Relaxed crystal structures

Sr2CoO2Cl2 (I4/mmm), relaxed in r2SCAN+U+rVV10:
{"group": "I4/mmm", "cell": {"a": 4.044, "c": 15.036}, "sites": [["Co", "2a", 0, 0, 0], ["O", "4c", 0, 0.5, 0], ["Sr", "4e", 0, 0, 0.3919], ["Cl", "4e", 0, 0, 0.1808]]}

Sr2CoO3Cl (P21/m), relaxed in r2SCAN+U+rVV10:
{"group": "P2_1/m", "cell": {"a": 3.843, "b": 3.964, "c": 14.177, "beta": 90.65}, "sites": [["Sr", "2e", 0.2421, 0.25, 0.3441], ["Sr", "2e", 0.2435, 0.25, 0.0988], ["Co", "2e", 0.2639, 0.25, 0.7951], ["O", "2e", 0.2388, 0.25, 0.9254], ["O", "2e", 0.7363, 0.25, 0.2266], ["O", "2e", 0.7553, 0.25, 0.7682], ["Cl", "2e", 0.2533, 0.25, 0.5752]]}

Sr2CoO3Br (P21/m), relaxed in r2SCAN+U+rVV10:
{"group": "P2_1/m", "cell": {"a": 3.87, "b": 3.966, "c": 15.087, "beta": 90.6}, "sites": [["Sr", "2e", 0.2416, 0.25, 0.3221], ["Sr", "2e", 0.2433, 0.25, 0.0932], ["Co", "2e", 0.2635, 0.25, 0.8083], ["O", "2e", 0.2391, 0.25, 0.9302], ["O", "2e", 0.7363, 0.25, 0.2124], ["O", "2e", 0.7552, 0.25, 0.7835], ["Br", "2e", 0.2537, 0.25, 0.5856]]}

Sr3Co2O5Cl2 (Immm), relaxed in r2SCAN+U+rVV10:
{"group": "Immm", "cell": {"a": 3.734, "b": 4.066, "c": 23.775}, "sites": [["O", "2a", 0, 0, 0], ["Sr", "2c", 0.5, 0.5, 0], ["Co", "4i", 0, 0, 0.0793], ["O", "4j", 0.5, 0, 0.0933], ["O", "4j", 0, 0.5, 0.0856], ["Sr", "4i", 0, 0, 0.3435], ["Cl", "4i", 0, 0, 0.2051]]}

Sr3Co2O5Br2 (Imm2), relaxed in r2SCAN+U+rVV10:
{"group": "Imm2", "cell": {"a": 4.071, "b": 25.464, "c": 3.774}, "sites": [["Sr", "2a", 0, 0, 0], ["Sr", "4d", 0, 0.1446, 0.0052], ["Co", "4d", 0, 0.4267, 0.0075], ["O", "2b", 0, 0.5, 0.9699], ["O", "4d", 0, 0.0789, 0.5045], ["O", "4d", 0, 0.4138, 0.4981], ["Br", "4d", 0, 0.3006, 0.004]]}

Ca2CoO2Br2 (Cmce), relaxed in r2SCAN+U+rVV10:
{"group": "Cmce", "cell": {"a": 16.365, "b": 5.586, "c": 5.586}, "sites": [["Co", "4a", 0, 0, 0], ["O", "8f", 0, 0.2816, 0.2184], ["Ca", "8d", 0.4059, 0, 0], ["Br", "8d", 0.1728, 0, 0]]}

Ba2CoO3I (P4/nmm), relaxed in r2SCAN+U+rVV10:
{"group": "P4/nmm", "origin": 2, "cell": {"a": 4.084, "c": 17.125}, "sites": [["Ba", "2c", 0.25, 0.25, 0.0883], ["Ba", "2c", 0.25, 0.25, 0.3011], ["Co", "2c", 0.25, 0.25, 0.8239], ["O", "2c", 0.25, 0.25, 0.9292], ["O", "4f", 0.75, 0.25, 0.1967], ["I", "2c", 0.25, 0.25, 0.5902]]}

Ba2CoO3I (Pmc21), relaxed in r2SCAN+U+rVV10:
{"group": "Pmc2_1", "cell": {"a": 10.084, "b": 5.722, "c": 5.274}, "sites": [["Co", "2a", 0, 0.1926, 0], ["O", "2a", 0, 0.1208, 0.36], ["O", "4c", 0.1666, 0.2976, 0.9515], ["Ba", "4c", 0.2367, 0.7428, 0.9621], ["I", "2b", 0.5, 0.2461, -0.0299]]}

Ba2CoO3I (Cmcm), relaxed in r2SCAN+U+rVV10:
{"group": "Cmcm", "cell": {"a": 5.889, "b": 20.506, "c": 4.806}, "sites": [["Co", "4a", 0, 0, 0], ["Ba", "4c", 0, 0.1409, 0.25], ["Ba", "4c", 0, 0.4333, 0.25], ["O", "4c", 0, 0.9246, 0.25], ["O", "8g", 0.2273, 0.0352, 0.25], ["I", "4c", 0, 0.7186, 0.25]]}

Ca2CoO2Br2 (I4/mmm), relaxed in r2SCAN+U+rVV10:
{"group": "I4/mmm", "cell": {"a": 3.945, "c": 16.357}, "sites": [["Ca", "4e", 0, 0, 0.4082], ["Co", "2a", 0, 0, 0], ["O", "4c", 0, 0.5, 0], ["Br", "4e", 0, 0, 0.1724]]}

Ca2CoO2Br2 (P3m1), relaxed in r2SCAN+U+rVV10:
{"group": "P3m1", "cell": {"a": 3.653, "c": 11.688}, "sites": [["Br", "1a", 0, 0, 0], ["Ca", "1b", "1/3", "2/3", 0.1619], ["O", "1c", "2/3", "1/3", 0.2648], ["Ca", "1a", 0, 0, 0.3883], ["O", "1b", "1/3", "2/3", 0.4766], ["Co", "1b", "1/3", "2/3", 0.6311], ["Br", "1c", "2/3", "1/3", 0.7382]]}
